Relaxed structures from a DFT study of an O vacancy near the interface of amorphous HfO2 on amorphous InGaZnO4

They can include metastable forms and reference structures, such as a clean host or a free molecule. Learned potentials proposed many of the starting structures, and made any amorphous part.

A reaction's end (Ga20H2Hf40In20O159Zn20, charge +2), relaxed in r2SCAN:
261
Lattice="11 0 0 0 11 0 0 0 26.3517" pbc="T T T"
O 8.015 1.114 0.089
O 6.059 8.516 0.144
In 1.715 9.22 0.335
O 4.423 5.755 0.456
H 3.48 0.229 0.573
Ga 0.85 4.367 0.692
O 3.514 8.314 0.672
H 5.045 0.294 0.934
O 10.355 5.598 0.888
In 9.657 2.145 0.987
Zn 5.2 2.188 1.091
O 0.186 7.948 1.166
O 7.644 9.856 1.515
Zn 6.975 7.514 1.632
O 7.179 5.461 1.747
In 4.932 9.608 1.863
In 9.703 9.552 1.935
O 0.762 10.292 1.884
O 0.66 2.873 1.973
O 1.854 5.371 1.96
Zn 7.338 0.68 2.103
In 1.76 1.093 2.11
O 3.578 2.168 2.205
In 3.683 6.619 2.235
Ga 8.997 5.539 2.262
O 8.777 7.501 2.341
O 6.596 2.444 2.404
Ga 0.68 6.762 2.506
O 9.321 0.825 2.692
O 9.202 3.682 2.697
O 5.384 7.786 2.825
O 3.221 10.467 2.845
Zn 2.969 3.829 2.913
Zn 6.264 4.245 3.051
O 2.028 7.84 3.09
O 5.882 10.891 3.419
O 4.517 4.904 3.479
Ga 1.655 9.602 3.62
Zn 4.251 0.953 3.736
O 10.462 5.956 3.654
In 0.084 3.882 3.841
Zn 8.208 2.487 3.987
O 10.37 9.284 3.974
O 1.212 0.646 4.154
O 1.988 4.033 4.576
O 7.66 6.013 4.561
In 9.125 7.616 4.571
In 10.188 0.352 4.677
In 5.788 7.237 4.817
Ga 6.84 10.413 4.887
O 6.751 3.331 5.032
O 3.666 6.846 4.956
O 7.31 8.69 5.006
O 10.164 2.657 5.221
O 8.165 0.723 5.257
O 3.733 1.764 5.392
O 2.103 9.459 5.449
In 3.636 4.839 5.584
Ga 7.257 4.85 5.938
In 2.039 0.642 6.145
Zn 5.406 2.193 6.106
Ga 3.008 8.026 6.161
O 5.629 5.636 6.343
O 5.959 0.118 6.352
O 9.917 7.533 6.511
O 10.986 10.742 6.539
O 4.779 8.479 6.72
Zn 0.39 8.8 6.843
Ga 10.616 3.077 6.979
Ga 7.724 0.997 7.135
O 0.073 4.792 7.43
O 8.344 4.901 7.417
O 1.826 7.447 7.42
Ga 4.882 10.147 7.503
O 0.994 1.948 7.616
O 3.272 4.508 7.594
Ga 9.757 6.117 7.627
O 6.462 2.288 7.707
O 3.145 10.72 7.731
O 9.187 2.176 7.793
Zn 5.554 6.977 7.773
Zn 1.734 5.624 8.134
O 8.461 10.592 8.065
In 10.394 0.403 8.478
O 7.211 7.265 8.703
O 0.589 9.545 8.861
In 7.792 3.486 8.955
O 5.764 10.427 9.061
Zn 2.007 2.289 9.188
Ga 4.191 4.534 9.289
O 4.508 6.439 9.283
In 7.567 9.191 9.277
Ga 2.372 9.998 9.287
O 10.266 6.692 9.355
Zn 5.488 1.403 9.463
O 3.924 2.675 9.553
O 6.09 4.474 10.036
O 3.654 8.904 9.992
O 2.392 5.402 10.122
Ga 10.894 8.352 10.111
O 2.14 0.477 10.296
O 7.171 1.959 10.279
O 10.087 0.948 10.434
O 9.033 3.98 10.588
In 6.331 6.592 10.578
Ga 3.154 7.147 10.562
O 9.265 9.051 10.621
Ga 9.631 5.704 10.801
O 1.33 2.763 10.964
O 1.404 7.919 11.086
O 6.482 8.77 11.101
Ga 4.919 9.846 11.11
O 5.057 0.673 11.323
In 8.298 0.645 11.368
Zn 0.645 0.611 11.583
In 3.383 1.837 11.585
O 8.179 6.438 11.638
Zn 6.74 3.326 11.72
Ga 1.701 4.415 11.654
O -0.001 5.222 11.921
O 4.544 6.745 11.898
O 3.497 3.916 12.136
In 9.86 3.224 12.439
In 8.571 8.445 12.57
O 0.264 9.943 12.561
O 4.208 9.402 12.772
O 7.918 2.166 12.888
Ga 4.46 5.219 12.895
Ga 1.052 8.326 12.971
O 8.061 10.501 13.034
O 10.759 1.552 13.209
O 6.187 4.527 13.16
O 2.625 0.997 13.322
O 2.01 6.681 13.442
O 10.384 7.481 13.364
Zn 5.502 8.233 13.46
O 1.174 3.911 13.592
Zn 7.76 5.794 13.719
O 7.203 7.623 13.859
Zn 10.248 10.709 13.946
O 9.379 4.593 13.987
Hf 0.215 5.719 14.123
Zn 3.275 10.311 14.145
Hf 1.421 2.114 14.457
Hf 7.415 0.968 14.617
O 4.25 5.498 14.724
O 1.839 8.845 14.736
O 5.648 2.25 15.055
Hf 2.986 7.117 15.254
O 4.7 8.206 15.303
Hf 5.675 4.227 15.387
O 8.954 10.872 15.393
O 0.656 0.307 15.512
O 8.426 2.355 15.715
O 7.338 5.212 15.696
O 6.081 10.826 15.713
O 2.875 2.604 15.837
O 1.642 5.643 15.827
O 0.091 2.786 15.933
O 10.191 6.014 15.91
O 3.341 10.721 16.048
Hf 9.185 4.264 16.183
Hf 4.518 1.25 16.501
Hf 9.993 1.15 16.561
Hf 5.841 9.03 16.736
Hf 1.294 9.727 16.684
O 7.516 8.037 16.921
O 2.398 7.844 17.125
O 10.8 8.253 17.13
O 5.386 4.272 17.329
Hf 0.595 6.402 17.43
Hf 1.758 3.344 17.461
O 10.879 4.335 17.645
O 10.462 10.595 17.822
O 5.084 7.395 17.882
O 5.861 1.466 18.02
O 8.304 4.602 17.966
Hf 6.743 6.098 18.11
Hf 9.037 8.742 18.125
O 3.47 2.269 18.247
O 9.326 1.977 18.297
O 2.237 10.248 18.33
O 2.115 5.13 18.544
O 5.094 9.914 18.492
O 7.953 10.393 18.566
O 1.028 1.973 18.661
Hf 3.532 8.487 18.937
Hf 5.221 3.199 19.117
O 8.121 7.163 19.183
Hf 9.804 3.785 19.282
O 10.589 6.107 19.32
Hf 9.655 0.417 19.622
Hf 2.557 0.831 19.641
Hf 6.309 0.234 19.714
O 5.837 5.289 19.687
O 1.664 7.748 19.664
O 9.969 8.907 19.986
O 6.822 2.469 20.178
O 4.554 1.27 20.34
Hf 1.397 5.746 20.355
O 0.493 0.165 20.602
O 8.623 4.755 20.564
O 4.267 7.577 20.609
O 2.993 9.892 20.573
O 0.429 4.017 20.697
O 9.64 2.213 20.765
O 4.152 3.823 20.765
O 8.112 0.158 20.933
Hf 9.267 6.676 20.879
Hf 0.812 9.104 20.993
O 2.271 1.969 21.364
O 6.009 9.874 21.41
Hf 4.709 5.7 21.541
Hf 7.562 3.459 21.739
O 0.174 7.011 21.747
Hf 0.366 2.234 21.799
O 7.908 7.804 21.85
O 2.575 5.92 21.974
Hf 4.22 9.121 22.13
Hf 4.117 2.358 22.248
O 6.522 5.126 22.292
Hf 7.935 9.749 22.364
O 2.084 8.68 22.577
O 10.077 9.533 22.603
O 4.109 0.199 22.699
O 6.145 2.332 22.939
O 8.963 5.644 22.857
O 5.12 7.337 23.018
O 4.149 4.251 23.223
O 8.7 2.855 23.315
O 0.556 0.845 23.403
Hf 1.548 6.956 23.414
O 0.356 3.434 23.461
Hf 7.246 6.699 23.518
O 8.463 0.063 24.065
O 7.218 8.751 24.113
O 3.135 2.012 24.215
Hf 9.631 4.459 24.343
O 3.992 9.238 24.4
Hf 10.441 10.42 24.36
Hf 4.109 0.207 24.608
O 0.123 6.016 24.61
Hf 7.28 2.063 24.672
O 2.99 6.381 24.708
Hf 1.143 2.195 24.875
O 5.886 5.877 24.89
O 0.664 8.654 24.911
O 6.013 0.346 25.022
Hf 3.991 4.438 25.18
O 8.498 6.41 25.243
Hf 4.615 7.47 25.305
O 8.11 3.727 25.555
O 5.491 3.083 25.773
Hf 7.435 9.982 25.764
O 0.052 0.787 25.925
O 10.675 3.359 25.908
Hf 10.181 7.261 25.864
O 9.386 9.262 25.924
O 2.234 3.733 25.955
O 2.706 0.214 26.316
Zn 6.78 4.909 26.314

A reaction's end (Ga20H2Hf40In20O159Zn20, charge +2), relaxed in r2SCAN:
261
Lattice="11 0 0 0 11 0 0 0 26.3517" pbc="T T T"
O 7.916 1.126 0.137
O 5.973 8.586 0.219
In 1.719 9.321 0.221
O 4.376 5.75 0.469
H 5.178 0.433 0.6
Ga 0.877 4.353 0.712
O 3.449 8.31 0.68
O 10.387 5.611 0.886
In 9.638 2.14 0.966
H 4.63 0.557 1.12
O 0.226 7.973 1.118
Zn 5.276 2.7 1.193
O 7.666 9.845 1.52
Zn 7.007 7.55 1.659
O 7.21 5.472 1.756
O 0.777 10.307 1.849
In 1.885 1.066 1.899
In 4.84 9.455 1.931
In 9.732 9.573 1.9
O 0.729 2.839 1.971
O 1.836 5.348 2.022
Zn 7.336 0.698 2.097
O 3.667 2.199 2.182
Ga 9.037 5.545 2.248
In 3.663 6.538 2.281
O 8.814 7.509 2.327
O 6.617 2.476 2.506
Ga 0.686 6.8 2.482
O 9.309 0.839 2.681
O 9.24 3.687 2.676
O 3.252 10.497 2.783
O 5.396 7.68 2.85
Zn 2.941 3.759 2.994
O 2.036 7.853 3.111
Zn 6.364 4.339 3.178
O 5.866 10.851 3.326
O 4.526 4.829 3.502
O 10.476 5.97 3.643
Ga 1.64 9.64 3.577
Zn 4.282 0.98 3.71
In 0.112 3.881 3.81
O 10.397 9.294 3.945
Zn 8.253 2.5 3.997
O 1.264 0.646 4.083
In 9.149 7.62 4.549
In 10.234 0.373 4.629
O 1.977 4.014 4.642
O 7.656 6.004 4.574
Ga 6.858 10.422 4.816
O 3.678 6.811 4.938
In 5.8 7.243 4.866
O 7.325 8.699 4.949
O 6.808 3.347 5.076
O 8.186 0.714 5.223
O 10.183 2.657 5.198
O 3.766 1.788 5.364
O 2.155 9.484 5.398
In 3.657 4.815 5.605
Ga 7.28 4.868 5.989
In 2.061 0.646 6.096
Zn 5.439 2.195 6.093
Ga 3 8.021 6.104
O 5.96 0.112 6.278
O 5.639 5.636 6.374
O 9.918 7.532 6.5
O 0.009 10.739 6.503
O 4.783 8.468 6.682
Zn 0.392 8.803 6.829
Ga 10.642 3.076 6.959
Ga 7.749 0.981 7.103
O 0.092 4.79 7.424
O 1.828 7.446 7.375
Ga 4.894 10.149 7.449
O 8.365 4.907 7.456
O 1.015 1.942 7.591
O 3.283 4.504 7.611
Ga 9.785 6.119 7.628
O 6.483 2.253 7.705
O 3.159 10.724 7.701
O 9.205 2.171 7.767
Zn 5.531 6.992 7.794
O 8.483 10.576 8.033
Zn 1.75 5.632 8.131
In 10.413 0.398 8.45
O 7.199 7.276 8.701
O 0.601 9.536 8.845
In 7.81 3.458 8.961
O 5.776 10.421 9.006
Zn 2.019 2.286 9.171
Ga 4.202 4.525 9.304
O 4.506 6.433 9.3
In 7.568 9.2 9.268
Ga 2.389 10.001 9.258
O 10.279 6.693 9.357
Zn 5.497 1.381 9.452
O 3.937 2.665 9.552
O 6.101 4.468 10.037
O 3.654 8.899 9.989
O 2.387 5.405 10.125
Ga 10.9 8.36 10.111
O 2.139 0.471 10.276
O 7.174 1.944 10.288
O 10.094 0.932 10.41
O 9.039 3.972 10.595
In 6.338 6.592 10.579
Ga 3.151 7.145 10.575
O 9.267 9.051 10.618
Ga 9.636 5.7 10.797
O 1.342 2.757 10.951
O 1.403 7.918 11.094
O 6.481 8.777 11.094
Ga 4.908 9.829 11.122
O 5.048 0.653 11.302
In 8.32 0.64 11.374
Zn 0.646 0.604 11.57
In 3.382 1.83 11.576
O 8.185 6.437 11.634
Zn 6.742 3.322 11.722
Ga 1.699 4.408 11.653
O 10.997 5.217 11.927
O 4.548 6.745 11.907
O 3.5 3.914 12.129
In 9.854 3.228 12.457
In 8.574 8.441 12.569
O 0.263 9.942 12.565
O 4.2 9.393 12.783
O 7.918 2.16 12.895
Ga 4.461 5.213 12.898
Ga 1.047 8.323 12.979
O 8.079 10.498 13.042
O 10.761 1.547 13.198
O 6.188 4.522 13.166
O 2.628 0.995 13.319
O 10.382 7.476 13.374
O 2.004 6.676 13.453
Zn 5.494 8.22 13.47
O 1.172 3.904 13.593
Zn 7.758 5.791 13.729
O 7.201 7.618 13.854
O 9.374 4.594 14
Zn 10.244 10.712 13.95
Hf 0.213 5.713 14.134
Zn 3.268 10.308 14.153
Hf 1.418 2.106 14.458
Hf 7.418 0.967 14.63
O 4.245 5.492 14.727
O 1.835 8.841 14.743
O 5.649 2.249 15.065
Hf 2.979 7.109 15.263
O 4.696 8.197 15.311
Hf 5.671 4.226 15.396
O 8.958 10.879 15.407
O 0.653 0.306 15.521
O 8.425 2.356 15.731
O 7.333 5.211 15.708
O 6.081 10.824 15.72
O 2.871 2.599 15.836
O 1.636 5.633 15.841
O 0.089 2.789 15.933
O 10.188 6.009 15.923
O 3.341 10.717 16.055
Hf 9.178 4.264 16.204
Hf 4.512 1.25 16.507
Hf 9.995 1.153 16.583
Hf 5.83 9.029 16.744
Hf 1.282 9.717 16.689
O 7.504 8.032 16.928
O 2.389 7.836 17.129
O 10.791 8.246 17.14
O 5.375 4.277 17.337
Hf 0.588 6.397 17.447
Hf 1.746 3.34 17.458
O 10.864 4.324 17.663
O 10.443 10.588 17.836
O 5.073 7.393 17.893
O 5.848 1.47 18.03
O 8.293 4.6 17.988
Hf 6.731 6.095 18.122
Hf 9.024 8.742 18.129
O 3.459 2.27 18.249
O 9.312 1.973 18.318
O 2.22 10.236 18.335
O 5.075 9.915 18.495
O 1.016 1.951 18.634
O 2.099 5.121 18.557
O 7.934 10.387 18.574
Hf 3.525 8.479 18.947
Hf 5.202 3.206 19.128
O 8.105 7.162 19.196
Hf 9.793 3.779 19.311
O 10.57 6.09 19.34
Hf 9.628 0.411 19.641
Hf 2.54 0.83 19.638
Hf 6.281 0.235 19.718
O 5.828 5.287 19.7
O 1.647 7.732 19.656
O 9.956 8.889 19.988
O 6.799 2.477 20.195
O 4.533 1.267 20.348
Hf 1.375 5.725 20.367
O 0.473 0.155 20.61
O 8.62 4.754 20.604
O 4.242 7.581 20.621
O 2.967 9.89 20.575
O 0.42 3.994 20.724
O 9.637 2.197 20.787
O 4.123 3.83 20.764
O 8.071 0.154 20.938
Hf 9.242 6.691 20.896
Hf 0.808 9.094 20.968
O 2.252 1.961 21.356
O 5.957 9.887 21.419
Hf 4.683 5.708 21.552
Hf 0.361 2.199 21.836
Hf 7.526 3.468 21.759
O 0.148 7.023 21.752
O 7.869 7.812 21.871
O 2.545 5.927 21.984
Hf 4.171 9.142 22.161
Hf 4.096 2.357 22.257
O 6.502 5.142 22.308
Hf 7.857 9.764 22.384
O 2.05 8.688 22.57
O 9.969 9.566 22.599
O 4.049 0.199 22.74
O 8.943 5.657 22.912
O 6.114 2.322 22.961
O 5.075 7.354 23.036
O 4.151 4.29 23.205
O 8.66 2.846 23.323
O 0.577 0.792 23.446
Hf 1.515 6.967 23.417
O 0.351 3.369 23.502
Hf 7.22 6.708 23.534
O 8.354 0.08 24.093
O 3.142 2.093 24.177
O 7.141 8.752 24.151
Hf 9.668 4.398 24.329
O 3.908 9.245 24.441
Hf 10.372 10.411 24.355
O 0.094 6.01 24.595
Hf 3.973 0.236 24.672
Hf 7.223 2.064 24.705
O 2.959 6.388 24.715
O 5.858 5.91 24.912
O 0.606 8.653 24.863
Hf 1.155 2.092 24.964
O 5.891 0.352 25.168
Hf 3.968 4.448 25.158
O 8.438 6.434 25.317
Hf 4.565 7.485 25.32
O 8.147 3.697 25.583
O 5.499 3.133 25.74
Hf 7.395 9.991 25.786
O 10.815 0.802 25.924
O 10.707 3.36 25.93
Hf 10.172 7.259 25.863
O 9.344 9.248 25.909
O 2.248 3.706 25.976
O 2.443 0.364 26.116
Zn 6.94 5.051 26.26

A reaction's end (Ga20H2Hf40In20O159Zn20, charge +2), relaxed in r2SCAN:
261
Lattice="11 0 0 0 11 0 0 0 26.3517" pbc="T T T"
O 7.995 1.482 0.157
O 6.041 8.502 0.155
In 1.704 9.352 0.247
O 4.369 5.781 0.449
Ga 0.834 4.382 0.687
O 3.451 8.349 0.663
H 7.397 2.029 0.754
H 4.984 0.265 0.912
O 10.363 5.637 0.903
Zn 5.054 2.094 0.995
In 9.809 2.108 1.103
O 0.186 8 1.127
O 7.674 10.006 1.455
Zn 6.908 7.406 1.577
O 7.177 5.391 1.704
In 4.874 9.626 1.819
In 9.687 9.508 1.889
O 0.73 10.324 1.878
In 1.893 1.042 1.966
O 0.726 2.84 1.976
O 1.825 5.366 1.987
O 6.607 2.409 2.125
In 3.643 6.639 2.228
O 3.617 2.177 2.28
Ga 8.981 5.545 2.264
O 8.71 7.507 2.304
Zn 7.312 0.627 2.41
Ga 0.653 6.796 2.461
O 9.25 3.704 2.712
O 9.267 0.913 2.817
O 5.361 7.799 2.79
Zn 2.982 3.851 2.912
O 3.219 10.458 2.857
Zn 6.254 4.115 2.981
O 1.999 7.842 3.105
O 4.563 4.894 3.475
O 5.858 10.856 3.515
O 10.454 5.993 3.642
Ga 1.643 9.618 3.608
Zn 4.215 0.921 3.786
In 0.132 3.921 3.832
O 10.326 9.268 3.938
O 1.23 0.619 4.137
Zn 8.403 2.505 4.106
O 7.679 5.975 4.514
O 2.012 4.027 4.59
In 9.12 7.599 4.566
In 10.217 0.299 4.689
In 5.789 7.167 4.753
O 6.797 3.269 4.947
O 3.676 6.822 4.946
O 7.289 8.627 5.032
Ga 6.832 10.351 4.982
O 10.19 2.68 5.219
O 8.19 0.644 5.325
O 3.739 1.766 5.428
O 2.102 9.439 5.444
In 3.663 4.812 5.588
Ga 7.274 4.801 5.884
In 2.041 0.617 6.141
Zn 5.429 2.152 6.11
Ga 3.017 8.009 6.147
O 5.654 5.588 6.317
O 5.954 0.091 6.416
O 9.918 7.522 6.507
O 10.995 10.713 6.556
O 4.775 8.452 6.738
Zn 0.405 8.772 6.853
Ga 10.632 3.07 6.992
Ga 7.743 0.976 7.174
O 0.08 4.785 7.438
O 8.353 4.873 7.374
O 1.836 7.429 7.412
Ga 4.866 10.104 7.548
O 1.005 1.932 7.615
O 3.284 4.497 7.596
Ga 9.754 6.104 7.62
O 6.49 2.296 7.688
Zn 5.578 6.94 7.749
O 3.136 10.702 7.743
O 9.208 2.162 7.801
Zn 1.744 5.612 8.131
O 8.471 10.582 8.119
In 10.413 0.39 8.494
O 7.224 7.237 8.7
In 7.803 3.487 8.948
O 0.591 9.525 8.871
O 5.763 10.409 9.095
Zn 2.023 2.267 9.186
Ga 4.197 4.52 9.29
O 4.527 6.423 9.274
In 7.574 9.159 9.292
Ga 2.369 9.977 9.3
O 10.265 6.681 9.351
Zn 5.496 1.391 9.473
O 3.938 2.658 9.551
O 6.1 4.455 10.038
O 3.663 8.889 9.991
O 2.404 5.391 10.119
Ga 10.897 8.333 10.119
O 2.151 0.461 10.304
O 7.187 1.944 10.261
O 10.101 0.941 10.447
O 9.049 3.969 10.574
In 6.336 6.572 10.578
Ga 3.166 7.133 10.558
O 9.273 9.033 10.634
Ga 9.639 5.693 10.799
O 1.345 2.749 10.96
O 1.414 7.907 11.087
O 6.488 8.746 11.109
Ga 4.932 9.839 11.107
O 5.074 0.67 11.341
In 8.305 0.63 11.361
Zn 0.658 0.601 11.595
In 3.393 1.825 11.591
O 8.185 6.42 11.638
Zn 6.736 3.308 11.714
Ga 1.709 4.402 11.651
O 0.008 5.21 11.918
O 4.549 6.732 11.895
O 3.507 3.906 12.13
In 9.859 3.212 12.434
In 8.576 8.431 12.579
O 0.272 9.933 12.569
O 4.215 9.395 12.77
O 7.918 2.155 12.877
Ga 4.463 5.21 12.896
Ga 1.06 8.316 12.975
O 8.067 10.491 13.033
O 10.762 1.546 13.213
O 6.189 4.513 13.157
O 2.627 0.985 13.323
O 2.016 6.673 13.448
O 10.393 7.468 13.361
Zn 5.505 8.22 13.457
O 1.188 3.903 13.589
Zn 7.764 5.777 13.711
O 7.204 7.605 13.858
Zn 10.248 10.7 13.948
O 9.387 4.583 13.982
Hf 0.224 5.707 14.122
Zn 3.282 10.299 14.147
Hf 1.423 2.106 14.457
Hf 7.416 0.962 14.613
O 4.255 5.493 14.724
O 1.846 8.838 14.738
O 5.65 2.245 15.056
Hf 2.991 7.111 15.26
O 4.706 8.2 15.303
Hf 5.679 4.222 15.387
O 8.954 10.867 15.394
O 0.66 0.301 15.515
O 8.429 2.352 15.702
O 7.343 5.203 15.689
O 6.081 10.826 15.715
O 2.879 2.597 15.833
O 1.65 5.632 15.834
O 0.095 2.785 15.929
O 10.197 6.01 15.905
O 3.344 10.711 16.053
Hf 9.188 4.259 16.182
Hf 4.515 1.247 16.501
Hf 9.995 1.148 16.558
Hf 5.838 9.031 16.738
Hf 1.303 9.724 16.688
O 7.518 8.046 16.912
O 2.403 7.842 17.129
O 10.801 8.255 17.128
O 5.381 4.282 17.329
Hf 0.597 6.405 17.429
Hf 1.759 3.348 17.452
O 10.885 4.338 17.639
O 10.456 10.595 17.828
O 5.088 7.402 17.893
O 5.845 1.475 18.025
O 8.31 4.609 17.962
Hf 6.744 6.096 18.113
Hf 9.034 8.754 18.117
O 3.459 2.271 18.246
O 9.32 1.987 18.278
O 2.23 10.252 18.342
O 5.09 9.925 18.494
O 2.114 5.126 18.551
O 7.945 10.399 18.568
O 1.017 1.984 18.655
Hf 3.546 8.494 18.956
Hf 5.197 3.218 19.121
O 8.115 7.175 19.175
Hf 9.825 3.79 19.28
O 10.596 6.107 19.32
Hf 9.642 0.432 19.618
Hf 2.539 0.846 19.646
Hf 6.291 0.252 19.711
O 5.84 5.29 19.689
O 1.673 7.752 19.663
O 9.965 8.88 19.988
O 6.816 2.501 20.157
O 4.538 1.286 20.356
Hf 1.389 5.736 20.356
O 8.639 4.787 20.543
O 0.476 0.159 20.608
O 4.264 7.603 20.628
O 2.98 9.915 20.59
O 9.667 2.212 20.723
O 0.42 4.021 20.741
O 4.118 3.849 20.756
O 8.088 0.173 20.928
Hf 9.26 6.723 20.873
Hf 0.828 9.104 20.968
O 2.242 1.969 21.376
O 5.966 9.913 21.417
Hf 4.683 5.726 21.549
Hf 7.553 3.525 21.688
O 0.162 7.046 21.742
Hf 0.344 2.218 21.846
O 7.87 7.819 21.853
O 2.553 5.947 21.977
Hf 4.184 9.182 22.187
Hf 4.081 2.374 22.261
O 6.506 5.168 22.284
Hf 7.876 9.76 22.356
O 2.064 8.71 22.584
O 9.97 9.579 22.613
O 4.076 0.238 22.793
O 6.141 2.374 22.888
O 8.954 5.66 22.851
O 5.064 7.376 23.048
O 8.769 2.804 23.166
O 4.147 4.294 23.198
Hf 1.519 6.98 23.409
O 0.569 0.81 23.463
O 0.403 3.386 23.508
Hf 7.225 6.699 23.541
O 8.384 0.131 24.131
O 7.149 8.777 24.099
O 3.162 2.119 24.217
Hf 9.684 4.418 24.256
Hf 10.387 10.414 24.369
Hf 7.302 2.064 24.506
O 3.96 9.29 24.463
O 0.096 6.016 24.586
Hf 4.033 0.273 24.741
O 2.942 6.385 24.706
O 5.843 5.898 24.892
O 0.608 8.669 24.876
Hf 1.156 2.096 24.984
O 5.998 0.417 25.099
Hf 3.946 4.427 25.154
O 8.01 3.83 25.258
O 8.449 6.519 25.252
Hf 4.556 7.473 25.302
Hf 7.349 9.954 25.738
O 5.451 3.123 25.775
Hf 10.161 7.267 25.844
O 10.646 3.373 25.927
O 9.321 9.263 25.897
O 10.811 0.799 25.956
O 2.214 3.718 25.986
O 2.43 0.395 26.124
Zn 6.724 4.845 26.276
